Relaxed structures from a DFT study of OH on S's site in free-standing monolayer 2H-MoS2

They can include metastable forms and reference structures, such as a clean host or a free molecule. Learned potentials proposed many of the starting structures, and made any amorphous part.

A slab (HMo36OS71, charge -1), relaxed in r2SCAN+rVV10:
109
Lattice="19.0338 0 0 -9.5169 16.4837 0 0 0 19" pbc="T T F"
S 0.008 1.822 7.376
S 3.143 1.821 7.53
S 6.386 1.812 7.47
S 9.535 1.827 7.524
S 12.699 1.831 7.531
S 15.869 1.839 7.503
S -1.589 4.56 7.507
S 1.595 4.555 7.513
S 4.765 4.611 7.469
S 7.942 4.583 7.517
S 11.112 4.578 7.536
S 14.278 4.579 7.534
S -3.171 7.32 7.543
S 0.001 7.324 7.527
S 3.171 7.322 7.527
S 6.348 7.338 7.524
S 9.522 7.331 7.541
S 12.693 7.328 7.548
S -1.591 10.076 7.549
S 1.585 10.072 7.542
S 4.758 10.074 7.539
S 7.93 10.074 7.542
S -0.003 12.818 7.546
S 3.172 12.817 7.539
S 6.348 12.819 7.536
S 9.514 12.815 7.536
S -7.928 15.576 7.543
S -1.587 15.561 7.535
S 1.59 15.562 7.534
S 4.758 15.562 7.52
S 7.944 15.559 7.505
S -4.76 10.077 7.556
S 11.106 10.077 7.552
S -6.346 12.831 7.553
S -3.186 12.834 7.559
S -4.789 15.586 7.561
Mo 4.788 2.75 8.94
Mo -0.016 0.063 9.028
Mo -1.524 2.7 9.018
Mo 6.347 0.022 9.076
Mo 9.522 -0.001 9.085
Mo 12.699 -0.001 9.084
Mo 15.874 0.003 9.059
Mo 1.508 2.688 9.051
Mo 7.934 2.742 9.061
Mo 11.112 2.744 9.088
Mo 14.295 2.744 9.081
Mo -3.161 5.472 9.086
Mo 0.001 5.471 9.062
Mo 3.179 5.473 9.063
Mo 6.341 5.495 9.059
Mo 9.52 5.493 9.085
Mo 12.696 5.49 9.096
Mo -4.754 8.237 9.105
Mo -1.582 8.233 9.094
Mo 1.589 8.232 9.088
Mo 4.757 8.236 9.086
Mo 7.928 8.24 9.094
Mo 11.104 8.242 9.103
Mo -6.348 10.997 9.11
Mo -3.174 10.994 9.109
Mo 0.001 10.987 9.101
Mo 3.173 10.987 9.096
Mo 6.344 10.991 9.096
Mo 9.511 10.99 9.101
Mo -1.585 13.741 9.102
Mo 1.59 13.735 9.095
Mo 4.763 13.738 9.087
Mo 7.935 13.746 9.086
Mo 11.082 13.736 9.093
Mo -4.775 13.754 9.115
Mo 3.122 0.042 9.151
O -0.028 1.815 10.113
S 9.51 1.833 10.636
S 12.708 1.829 10.64
S 15.927 1.829 10.611
S 6.289 1.859 10.601
S -1.55 4.509 10.614
S 1.562 4.53 10.609
S 4.747 4.51 10.589
S 7.918 4.57 10.619
S 11.103 4.573 10.646
S 14.291 4.565 10.645
S -3.159 7.303 10.649
S 0.006 7.296 10.634
S 3.173 7.294 10.633
S 6.335 7.307 10.64
S 9.512 7.318 10.65
S 4.758 10.065 10.648
S 3.179 12.823 10.648
S 6.349 12.832 10.646
S -8.008 15.588 10.638
S -1.592 15.586 10.641
S 1.593 15.573 10.643
S 4.778 15.578 10.631
S 7.952 15.618 10.619
S 12.692 7.319 10.657
S -4.758 10.073 10.662
S -1.583 10.065 10.655
S 1.59 10.062 10.651
S 7.924 10.069 10.654
S 11.098 10.075 10.659
S -6.363 12.838 10.663
S -3.177 12.834 10.66
S 0.004 12.822 10.656
S 9.501 12.825 10.654
S -4.759 15.603 10.66
S 2.844 1.767 10.882
H 1.744 1.317 11.624

A slab (HMo36OS71, charge -1, net moment 2 μB), relaxed in HSE06:
109
Lattice="18.902 0 0 -9.451 16.3696 0 0 0 19" pbc="T T F"
S -0.019 1.831 7.681
S 3.196 1.805 7.698
S 6.316 1.814 7.741
S 9.451 1.817 7.746
S 12.586 1.82 7.741
S 15.706 1.828 7.705
S 1.566 4.539 7.722
S 4.728 4.541 7.742
S 7.875 4.546 7.749
S -1.606 4.583 7.705
S 14.158 4.558 7.744
S -3.159 7.288 7.742
S -0.004 7.288 7.728
S 3.15 7.266 7.739
S 6.3 7.273 7.748
S -4.724 10.005 7.745
S -1.573 10.008 7.739
S 1.579 10.004 7.738
S 4.729 10.002 7.743
S 7.877 10.005 7.747
S 11.026 10.005 7.749
S -6.288 12.722 7.74
S -3.138 12.725 7.739
S 0.006 12.729 7.739
S 3.151 12.728 7.738
S 6.309 12.736 7.738
S 9.458 12.733 7.741
S -7.841 15.428 7.697
S -4.697 15.444 7.729
S -1.563 15.453 7.739
S 1.573 15.456 7.738
S 4.713 15.457 7.727
S 7.879 15.472 7.721
S 11.018 4.55 7.751
S 9.447 7.277 7.752
S 12.594 7.281 7.751
Mo 1.636 2.681 9.221
Mo 17.244 2.777 9.226
Mo -9.38 16.341 9.221
Mo 15.729 0.021 9.262
Mo 4.734 2.713 9.284
Mo 7.879 2.725 9.294
Mo 11.019 2.728 9.294
Mo 14.162 2.73 9.284
Mo 3.144 5.442 9.279
Mo -3.159 5.469 9.284
Mo -0.03 5.466 9.263
Mo 6.297 5.452 9.293
Mo 9.445 5.458 9.298
Mo 12.592 5.462 9.295
Mo -4.729 8.191 9.294
Mo -1.572 8.193 9.284
Mo 1.574 8.184 9.281
Mo 4.723 8.181 9.29
Mo 7.872 8.187 9.296
Mo 11.022 8.189 9.298
Mo -6.296 10.913 9.293
Mo -3.144 10.913 9.29
Mo 0.004 10.913 9.286
Mo 3.152 10.912 9.287
Mo 6.303 10.917 9.289
Mo 9.453 10.918 9.292
Mo -7.858 13.642 9.283
Mo -4.71 13.633 9.284
Mo -1.567 13.637 9.287
Mo 1.578 13.638 9.286
Mo 4.726 13.643 9.28
Mo 7.885 13.654 9.277
Mo -6.278 16.357 9.263
Mo -3.136 16.36 9.284
Mo 0.003 16.365 9.29
Mo 3.145 16.363 9.283
O -0.038 1.841 10.359
S 3.149 1.793 10.825
S 6.305 1.808 10.835
S 9.451 1.813 10.84
S 12.596 1.814 10.833
S 15.75 1.82 10.818
S -1.577 4.549 10.819
S 1.549 4.495 10.788
S 4.714 4.535 10.828
S 7.869 4.544 10.842
S 11.021 4.547 10.842
S 14.171 4.55 10.831
S -3.149 7.283 10.834
S -0.001 7.27 10.822
S 3.141 7.26 10.828
S 6.294 7.273 10.839
S 9.446 7.279 10.845
S 12.599 7.28 10.842
S -4.721 10.007 10.84
S -1.569 10.004 10.836
S 1.578 9.999 10.831
S 4.726 10.004 10.834
S 7.875 10.011 10.839
S 11.026 10.011 10.841
S -6.29 12.734 10.834
S -3.141 12.729 10.836
S 0.007 12.728 10.835
S 3.156 12.732 10.831
S 6.31 12.748 10.827
S 9.455 12.748 10.827
S -7.854 15.475 10.824
S -4.715 15.454 10.823
S -1.568 15.453 10.836
S 1.578 15.455 10.835
S 4.731 15.464 10.821
S 7.908 15.508 10.787
H -0.038 1.842 11.319

A slab (HMo36OS71, charge -1), relaxed in HSE06:
109
Lattice="18.902 0 0 -9.451 16.3696 0 0 0 19" pbc="T T F"
S -0.017 1.81 7.632
S 3.212 1.796 7.553
S 6.328 1.813 7.625
S 1.586 4.61 7.554
S 4.747 4.56 7.613
S 7.895 4.552 7.649
S -0.011 7.28 7.646
S 3.158 7.302 7.625
S 6.314 7.29 7.649
S -4.726 15.448 7.645
S 9.462 1.818 7.656
S 12.606 1.821 7.668
S 15.765 1.829 7.686
S -1.587 4.497 7.686
S 14.185 4.545 7.688
S 11.04 4.551 7.675
S -3.15 7.253 7.692
S 9.464 7.283 7.674
S 12.609 7.276 7.69
S -4.73 10.001 7.69
S -1.584 9.999 7.673
S 1.57 10.011 7.652
S 4.73 10.013 7.656
S 7.886 10.014 7.675
S 11.03 10.011 7.69
S -6.32 12.744 7.692
S -3.158 12.726 7.672
S -0.005 12.728 7.66
S 3.148 12.732 7.658
S 6.305 12.735 7.669
S 9.454 12.741 7.689
S -7.925 15.476 7.686
S -1.571 15.452 7.651
S 1.575 15.458 7.658
S 4.721 15.457 7.659
S 7.892 15.467 7.686
Mo 1.626 2.754 8.991
Mo 4.738 2.727 9.144
Mo 3.156 5.467 9.144
Mo 3.152 0.023 9.171
Mo 6.303 0.002 9.186
Mo 18.863 0.057 9.248
Mo 7.88 2.728 9.192
Mo 11.026 2.725 9.214
Mo 14.168 2.726 9.228
Mo 17.355 2.667 9.248
Mo 0.02 5.445 9.172
Mo 15.762 5.43 9.241
Mo 6.308 5.461 9.181
Mo 9.456 5.458 9.213
Mo 12.608 5.454 9.234
Mo -4.719 8.18 9.237
Mo -1.568 8.179 9.218
Mo 1.578 8.184 9.187
Mo 4.726 8.188 9.193
Mo 7.879 8.189 9.214
Mo 11.03 8.188 9.233
Mo -6.302 10.921 9.237
Mo -3.15 10.913 9.227
Mo -0.001 10.911 9.209
Mo 3.148 10.913 9.203
Mo 6.298 10.915 9.215
Mo 9.452 10.921 9.234
Mo -1.577 13.641 9.209
Mo 1.571 13.639 9.205
Mo 4.719 13.64 9.21
Mo 7.869 13.636 9.228
Mo -4.727 13.65 9.217
Mo 11.008 13.664 9.241
Mo -0.001 16.368 9.202
Mo 3.146 16.365 9.21
Mo 6.285 16.361 9.213
O -0.323 1.634 10.663
S 6.282 1.826 10.726
S 3.086 1.862 10.668
S 1.581 4.468 10.667
S 4.714 4.54 10.697
S 7.865 4.544 10.742
S 0.021 7.251 10.736
S 3.147 7.255 10.726
S 6.293 7.268 10.743
S 1.577 9.992 10.747
S -4.736 15.491 10.735
S -1.584 15.467 10.746
S 9.441 1.816 10.751
S 12.589 1.808 10.766
S 15.737 1.802 10.77
S -1.512 4.517 10.763
S 11.021 4.541 10.767
S 14.18 4.536 10.786
S -3.132 7.262 10.776
S 9.446 7.273 10.767
S 12.605 7.273 10.782
S -4.721 10.007 10.78
S -1.567 9.999 10.766
S 4.718 9.996 10.751
S 7.868 10.003 10.768
S 11.026 10.008 10.782
S -3.15 12.742 10.765
S -0.001 12.731 10.755
S 3.143 12.727 10.753
S 6.285 12.727 10.766
S 9.443 12.741 10.786
S -6.303 12.756 10.776
S -7.87 15.531 10.763
S 1.567 15.456 10.753
S 4.713 15.453 10.761
S 7.854 15.458 10.77
H 18.083 1.349 11.447

A slab (HMo36OS71, charge -1), relaxed in HSE06:
109
Lattice="18.902 0 0 -9.451 16.3696 0 0 0 19" pbc="T T F"
S -0.011 1.825 7.683
S 3.204 1.8 7.699
S 6.316 1.812 7.744
S 9.448 1.818 7.745
S 12.583 1.822 7.736
S 15.707 1.835 7.701
S 1.558 4.532 7.724
S 4.724 4.538 7.746
S 7.87 4.546 7.75
S -1.612 4.58 7.701
S 11.013 4.552 7.747
S 14.152 4.562 7.737
S -3.162 7.291 7.738
S -0.005 7.287 7.726
S 3.148 7.263 7.739
S 6.297 7.273 7.749
S 12.591 7.284 7.747
S -4.725 10.007 7.744
S -1.573 10.009 7.737
S 1.579 10.003 7.738
S 4.728 10.001 7.744
S 7.876 10.007 7.748
S 11.024 10.008 7.748
S -6.286 12.722 7.743
S -3.137 12.725 7.74
S 0.006 12.728 7.738
S 3.152 12.729 7.737
S 6.31 12.739 7.737
S 9.458 12.737 7.743
S -7.833 15.423 7.698
S -4.693 15.442 7.733
S -1.562 15.453 7.74
S 1.572 15.456 7.736
S 4.713 15.46 7.723
S 7.881 15.482 7.721
S 9.443 7.279 7.75
Mo 1.643 2.665 9.223
Mo 17.244 2.78 9.223
Mo -9.364 16.341 9.222
Mo 15.724 0.033 9.258
Mo 4.734 2.709 9.289
Mo 7.878 2.725 9.295
Mo 11.017 2.729 9.29
Mo 14.159 2.734 9.278
Mo 3.137 5.439 9.28
Mo -0.044 5.465 9.261
Mo 6.293 5.452 9.295
Mo 9.442 5.46 9.296
Mo 12.588 5.465 9.29
Mo 15.738 5.47 9.279
Mo -4.731 8.192 9.29
Mo -1.574 8.193 9.281
Mo 1.572 8.181 9.281
Mo 4.72 8.18 9.291
Mo 7.869 8.188 9.296
Mo 11.019 8.191 9.296
Mo -6.297 10.913 9.294
Mo -3.144 10.912 9.29
Mo 0.004 10.912 9.286
Mo 3.152 10.912 9.286
Mo 6.302 10.92 9.289
Mo 9.451 10.921 9.292
Mo -7.855 13.642 9.287
Mo -4.708 13.631 9.287
Mo -1.565 13.636 9.289
Mo 1.579 13.639 9.285
Mo 4.727 13.646 9.278
Mo 7.884 13.66 9.277
Mo -6.273 16.353 9.269
Mo -3.133 16.359 9.288
Mo 0.004 16.365 9.29
Mo 3.145 16.365 9.279
O -0.053 1.847 10.357
S 3.153 1.787 10.834
S 6.307 1.808 10.839
S 9.453 1.814 10.839
S 12.596 1.816 10.828
S 15.746 1.827 10.812
S -1.586 4.549 10.815
S 1.541 4.487 10.785
S 4.709 4.535 10.83
S 7.868 4.545 10.843
S 11.019 4.548 10.839
S 14.165 4.553 10.826
S -3.152 7.283 10.83
S -0.005 7.268 10.822
S 3.138 7.257 10.828
S 6.291 7.274 10.84
S 9.443 7.28 10.843
S 12.596 7.281 10.839
S -4.721 10.006 10.839
S -1.569 10.002 10.835
S 1.578 9.998 10.831
S 4.725 10.005 10.834
S 7.873 10.013 10.839
S 11.024 10.012 10.841
S -6.288 12.731 10.838
S -3.138 12.727 10.838
S 0.009 12.727 10.835
S 3.158 12.733 10.829
S 6.31 12.752 10.826
S 9.453 12.751 10.828
S -7.848 15.473 10.832
S -4.709 15.45 10.829
S -1.564 15.452 10.838
S 1.581 15.456 10.833
S 4.731 15.468 10.819
S 7.91 15.518 10.783
H -0.064 1.851 11.317

A slab (HMo36OS71, charge -2, net moment 1 μB), relaxed in r2SCAN+rVV10:
109
Lattice="19.0338 0 0 -9.5169 16.4837 0 0 0 19" pbc="T T F"
S -0.008 1.825 7.602
S 3.218 1.821 7.558
S 6.366 1.827 7.628
S 1.602 4.623 7.557
S 4.778 4.589 7.617
S -0.008 7.328 7.642
S 3.18 7.346 7.628
S -4.761 15.559 7.643
S 9.526 1.832 7.657
S 12.691 1.834 7.663
S 15.876 1.843 7.67
S -1.597 4.535 7.666
S 7.946 4.582 7.653
S 11.114 4.581 7.675
S 14.282 4.577 7.68
S -3.171 7.302 7.685
S 6.356 7.336 7.652
S 9.529 7.332 7.675
S 12.695 7.326 7.687
S -4.762 10.07 7.686
S -1.596 10.07 7.669
S 1.582 10.077 7.652
S 4.764 10.08 7.657
S 7.939 10.08 7.675
S 11.106 10.077 7.687
S -6.364 12.832 7.686
S -3.18 12.813 7.669
S -0.004 12.818 7.66
S 3.17 12.82 7.657
S 6.349 12.82 7.663
S 9.519 12.826 7.681
S -7.973 15.578 7.667
S -1.585 15.562 7.653
S 1.585 15.565 7.657
S 4.756 15.566 7.653
S 7.948 15.573 7.67
Mo 1.617 2.766 9.014
Mo 3.165 0.027 9.171
Mo 6.341 0.004 9.193
Mo 9.515 -0.001 9.209
Mo -0.028 0.067 9.226
Mo -1.539 2.688 9.225
Mo 4.763 2.746 9.154
Mo 7.931 2.745 9.201
Mo 11.104 2.742 9.22
Mo 14.27 2.744 9.224
Mo 0.021 5.474 9.17
Mo 3.174 5.499 9.154
Mo 6.348 5.496 9.191
Mo 9.52 5.495 9.221
Mo 12.698 5.49 9.236
Mo 15.872 5.462 9.236
Mo -4.751 8.234 9.238
Mo -1.577 8.234 9.218
Mo 1.588 8.236 9.192
Mo 4.757 8.242 9.201
Mo 7.933 8.243 9.221
Mo 11.107 8.243 9.237
Mo -6.347 10.997 9.239
Mo -3.172 10.988 9.229
Mo -0.002 10.986 9.213
Mo 3.171 10.987 9.208
Mo 6.341 10.991 9.22
Mo 9.518 10.997 9.236
Mo -4.76 13.747 9.219
Mo -1.59 13.735 9.213
Mo 1.583 13.734 9.21
Mo 4.757 13.735 9.212
Mo 7.926 13.732 9.224
Mo 11.081 13.76 9.237
Mo 3.171 16.482 9.212
Mo 6.338 16.479 9.206
O -0.289 1.663 10.645
S 6.323 1.836 10.742
S 3.1 1.867 10.685
S 1.581 4.499 10.686
S 4.744 4.57 10.716
S 0.019 7.294 10.742
S 3.166 7.304 10.741
S -4.776 15.599 10.743
S 9.508 1.829 10.764
S 12.683 1.822 10.775
S 15.871 1.818 10.767
S -1.524 4.538 10.764
S 7.919 4.575 10.758
S 11.101 4.571 10.778
S 14.284 4.565 10.79
S -3.152 7.305 10.779
S 6.336 7.316 10.758
S 9.514 7.323 10.779
S 12.694 7.323 10.791
S -4.753 10.075 10.787
S -1.579 10.067 10.774
S 1.587 10.059 10.757
S 4.752 10.066 10.764
S 7.923 10.073 10.778
S 11.103 10.077 10.791
S -6.351 12.847 10.78
S -3.174 12.828 10.774
S -0.001 12.819 10.765
S 3.167 12.817 10.763
S 6.334 12.819 10.775
S 9.51 12.833 10.79
S -7.935 15.64 10.765
S -1.598 15.575 10.757
S 1.582 15.564 10.763
S 4.757 15.566 10.764
S 7.924 15.581 10.768
H -0.781 1.379 11.443

A slab (HMo36OS71, charge -2, net moment 1 μB), relaxed in r2SCAN+rVV10:
109
Lattice="19.0338 0 0 -9.5169 16.4837 0 0 0 19" pbc="T T F"
S 0.01 1.825 7.378
S 3.145 1.823 7.529
S 6.385 1.815 7.472
S 9.533 1.829 7.531
S 12.698 1.833 7.54
S 15.871 1.841 7.509
S -1.589 4.563 7.511
S 1.597 4.557 7.516
S 4.766 4.61 7.472
S 7.941 4.583 7.523
S 11.112 4.58 7.544
S 14.277 4.581 7.542
S 0.001 7.327 7.532
S 3.17 7.322 7.532
S 6.349 7.338 7.53
S 9.521 7.332 7.548
S 1.585 10.074 7.549
S 4.757 10.076 7.546
S 3.17 12.817 7.547
S 6.348 12.82 7.543
S 9.514 12.816 7.543
S -7.925 15.578 7.549
S -1.589 15.563 7.541
S 1.59 15.565 7.541
S 4.757 15.565 7.528
S 7.944 15.56 7.512
S -3.17 7.322 7.551
S 12.693 7.329 7.557
S -4.76 10.08 7.564
S -1.591 10.078 7.556
S 7.93 10.073 7.551
S 11.107 10.078 7.56
S -6.345 12.832 7.56
S -3.186 12.836 7.566
S -0.004 12.821 7.554
S -4.79 15.59 7.567
Mo 4.787 2.748 8.943
Mo -0.014 0.068 9.03
Mo -1.521 2.703 9.02
Mo 6.347 0.028 9.079
Mo 9.519 0.002 9.09
Mo 12.697 0.001 9.089
Mo 15.875 0.007 9.063
Mo 1.514 2.688 9.052
Mo 7.931 2.742 9.065
Mo 11.109 2.746 9.093
Mo 14.296 2.745 9.086
Mo -3.158 5.475 9.09
Mo 0.002 5.475 9.064
Mo 3.181 5.472 9.065
Mo 6.338 5.495 9.062
Mo 9.52 5.494 9.091
Mo 12.695 5.491 9.102
Mo -4.753 8.238 9.111
Mo -1.582 8.234 9.098
Mo 1.588 8.232 9.091
Mo 4.757 8.235 9.09
Mo 7.927 8.239 9.099
Mo 11.103 8.243 9.109
Mo -6.347 11 9.116
Mo -3.174 10.997 9.114
Mo 0.001 10.989 9.106
Mo 3.172 10.987 9.101
Mo 6.343 10.991 9.101
Mo 9.511 10.992 9.106
Mo -1.587 13.743 9.107
Mo 1.588 13.738 9.1
Mo 4.762 13.739 9.092
Mo 7.936 13.746 9.09
Mo 11.084 13.737 9.097
Mo -4.775 13.756 9.119
Mo 3.122 0.052 9.154
O -0.025 1.819 10.111
S 9.506 1.835 10.639
S 12.707 1.831 10.642
S 15.931 1.832 10.613
S 6.287 1.861 10.606
S -1.548 4.51 10.615
S 1.564 4.53 10.607
S 4.745 4.51 10.591
S 7.916 4.57 10.621
S 11.103 4.574 10.65
S 14.292 4.568 10.647
S 0.006 7.298 10.636
S 3.172 7.292 10.634
S 6.335 7.306 10.642
S 3.177 12.823 10.65
S 6.35 12.833 10.648
S -8.006 15.592 10.639
S -1.595 15.589 10.643
S 1.592 15.575 10.646
S 4.778 15.581 10.633
S 7.954 15.619 10.619
S -3.157 7.304 10.651
S 9.511 7.32 10.653
S 12.692 7.32 10.66
S -4.758 10.076 10.665
S -1.583 10.066 10.658
S 1.59 10.062 10.653
S 4.757 10.066 10.651
S 7.923 10.068 10.656
S 11.099 10.077 10.663
S -6.363 12.84 10.666
S -3.177 12.837 10.663
S 0.002 12.825 10.658
S 9.502 12.828 10.657
S -4.761 15.608 10.66
S 2.85 1.773 10.884
H 1.744 1.322 11.622

A slab (HMo36OS71, charge -2, net moment 1 μB), relaxed in HSE06:
109
Lattice="18.902 0 0 -9.451 16.3696 0 0 0 19" pbc="T T F"
S -0.014 1.826 7.68
S 3.207 1.798 7.694
S 15.704 1.836 7.709
S 1.554 4.53 7.73
S -1.614 4.58 7.709
S -0.007 7.286 7.735
S 3.147 7.264 7.747
S 6.309 12.74 7.747
S -7.83 15.421 7.694
S -4.689 15.439 7.736
S 4.713 15.46 7.735
S 7.88 15.486 7.73
S 6.317 1.812 7.752
S 9.452 1.818 7.758
S 12.584 1.824 7.752
S 4.725 4.537 7.751
S 7.872 4.547 7.761
S 11.014 4.552 7.762
S 14.153 4.56 7.754
S -3.163 7.288 7.752
S 6.297 7.271 7.76
S 9.446 7.278 7.765
S 12.591 7.284 7.762
S -4.724 10.003 7.758
S -1.573 10.008 7.75
S 1.577 10.001 7.75
S 4.73 10.001 7.755
S 7.878 10.008 7.76
S 11.025 10.007 7.761
S -6.286 12.722 7.752
S -3.137 12.722 7.75
S 0.008 12.727 7.751
S 3.154 12.731 7.75
S 9.459 12.737 7.751
S -1.56 15.453 7.751
S 1.573 15.457 7.751
Mo 1.648 2.655 9.219
Mo 17.242 2.777 9.228
Mo -9.353 16.343 9.219
Mo 15.721 0.039 9.267
Mo 4.729 2.707 9.29
Mo 7.879 2.724 9.303
Mo 11.019 2.73 9.303
Mo 14.163 2.73 9.291
Mo 3.137 5.437 9.282
Mo 6.293 5.449 9.301
Mo -0.049 5.464 9.267
Mo 9.442 5.458 9.308
Mo 12.587 5.465 9.304
Mo 15.743 5.467 9.29
Mo -1.573 8.189 9.292
Mo 1.571 8.177 9.288
Mo 4.72 8.178 9.298
Mo 7.869 8.188 9.306
Mo 11.021 8.192 9.308
Mo 14.171 8.19 9.303
Mo -6.296 10.912 9.303
Mo -3.145 10.911 9.3
Mo 0.005 10.91 9.296
Mo 3.152 10.912 9.295
Mo 6.304 10.921 9.298
Mo 9.453 10.923 9.301
Mo -7.855 13.648 9.29
Mo -4.707 13.633 9.292
Mo -1.565 13.636 9.297
Mo 1.58 13.639 9.296
Mo 4.73 13.649 9.288
Mo 7.886 13.661 9.282
Mo -6.273 16.354 9.267
Mo -3.134 16.358 9.292
Mo 0.004 16.366 9.3
Mo 3.147 16.366 9.292
O -0.056 1.851 10.361
S 3.151 1.783 10.836
S 6.302 1.807 10.84
S 9.452 1.814 10.848
S 12.597 1.817 10.84
S 15.751 1.827 10.822
S -1.583 4.543 10.822
S 1.539 4.478 10.781
S 4.707 4.531 10.831
S 7.866 4.545 10.85
S 14.169 4.551 10.836
S -3.151 7.28 10.84
S -0.003 7.264 10.828
S 3.137 7.254 10.831
S 6.289 7.27 10.845
S -4.72 10.005 10.848
S -1.569 10.002 10.842
S 1.577 9.994 10.836
S 4.727 10.003 10.839
S 7.874 10.016 10.845
S 11.023 10.014 10.849
S -6.29 12.737 10.84
S -3.141 12.727 10.843
S 0.01 12.726 10.842
S 3.16 12.734 10.836
S 6.312 12.753 10.832
S 9.456 12.756 10.831
S -7.845 15.477 10.835
S -4.711 15.452 10.83
S -1.566 15.454 10.843
S 1.58 15.456 10.842
S 4.734 15.468 10.828
S 7.917 15.525 10.782
S 11.018 4.548 10.85
S 9.444 7.279 10.851
S 12.597 7.282 10.85
H -0.073 1.86 11.32

A slab (HMo36OS71, charge +1), relaxed in HSE06:
109
Lattice="18.902 0 0 -9.451 16.3696 0 0 0 19" pbc="T T F"
S -0.005 1.816 7.649
S 3.148 1.836 7.691
S 6.296 1.823 7.717
S 9.447 1.821 7.722
S 12.597 1.823 7.718
S 15.744 1.836 7.692
S -1.598 4.537 7.692
S 1.589 4.537 7.691
S 4.728 4.548 7.719
S 7.873 4.548 7.726
S 11.02 4.548 7.726
S 14.165 4.548 7.72
S -3.161 7.269 7.718
S -0.005 7.27 7.706
S 3.152 7.269 7.717
S 6.3 7.272 7.726
S 9.447 7.272 7.729
S 12.593 7.272 7.726
S -4.734 9.998 7.722
S -1.582 9.998 7.716
S 1.573 9.999 7.716
S 4.725 9.998 7.722
S 7.873 9.998 7.726
S 11.02 9.997 7.726
S -6.311 12.725 7.718
S -3.158 12.728 7.716
S -0.004 12.729 7.716
S 3.149 12.728 7.716
S 6.302 12.726 7.718
S 9.447 12.721 7.719
S -7.896 15.445 7.692
S 7.887 15.445 7.692
S -4.732 15.459 7.706
S -1.58 15.461 7.716
S 1.572 15.461 7.716
S 4.724 15.459 7.707
Mo -0.004 0.012 9.215
Mo 3.127 0.008 9.238
Mo 15.766 0.008 9.239
Mo -1.567 2.718 9.215
Mo 1.558 2.718 9.214
Mo -0.004 5.432 9.238
Mo 6.29 0.002 9.26
Mo 9.447 -0.001 9.266
Mo 12.604 0.002 9.261
Mo 4.713 2.727 9.264
Mo 7.869 2.728 9.271
Mo 11.024 2.728 9.271
Mo 14.18 2.727 9.264
Mo 3.143 5.446 9.263
Mo 15.75 5.446 9.264
Mo 6.297 5.454 9.274
Mo 9.447 5.454 9.277
Mo 12.597 5.454 9.275
Mo -1.58 8.174 9.26
Mo 1.571 8.174 9.26
Mo 4.722 8.179 9.271
Mo 7.872 8.182 9.277
Mo 11.021 8.182 9.277
Mo 14.171 8.179 9.271
Mo -3.157 10.909 9.266
Mo -0.004 10.907 9.263
Mo 3.148 10.909 9.266
Mo 6.299 10.911 9.271
Mo 9.447 10.91 9.274
Mo 12.594 10.911 9.271
Mo -4.737 13.642 9.26
Mo -1.582 13.64 9.263
Mo 1.573 13.64 9.263
Mo 4.728 13.642 9.261
Mo 7.877 13.645 9.264
Mo 11.016 13.644 9.264
O -0.004 1.816 10.386
S 3.108 1.818 10.788
S 6.287 1.815 10.813
S 9.446 1.815 10.817
S 12.605 1.815 10.813
S 15.785 1.818 10.789
S -1.563 4.511 10.789
S 1.554 4.511 10.788
S 4.717 4.542 10.816
S 7.87 4.543 10.824
S 11.023 4.543 10.824
S 14.177 4.542 10.817
S -3.15 7.266 10.813
S -0.004 7.25 10.798
S 3.141 7.265 10.813
S 6.294 7.272 10.824
S 9.446 7.272 10.826
S 12.599 7.272 10.824
S -4.729 10.001 10.817
S -1.578 9.995 10.81
S 1.57 9.995 10.81
S 4.72 10.001 10.817
S 7.871 10.003 10.824
S 11.022 10.003 10.824
S -6.309 12.737 10.813
S -3.159 12.733 10.81
S -0.004 12.729 10.809
S 3.15 12.733 10.81
S 6.3 12.737 10.813
S 9.447 12.734 10.817
S -7.901 15.489 10.789
S -4.749 15.468 10.798
S -1.585 15.459 10.81
S 1.576 15.459 10.81
S 4.741 15.469 10.799
S 7.892 15.489 10.789
H -0.003 1.817 11.35
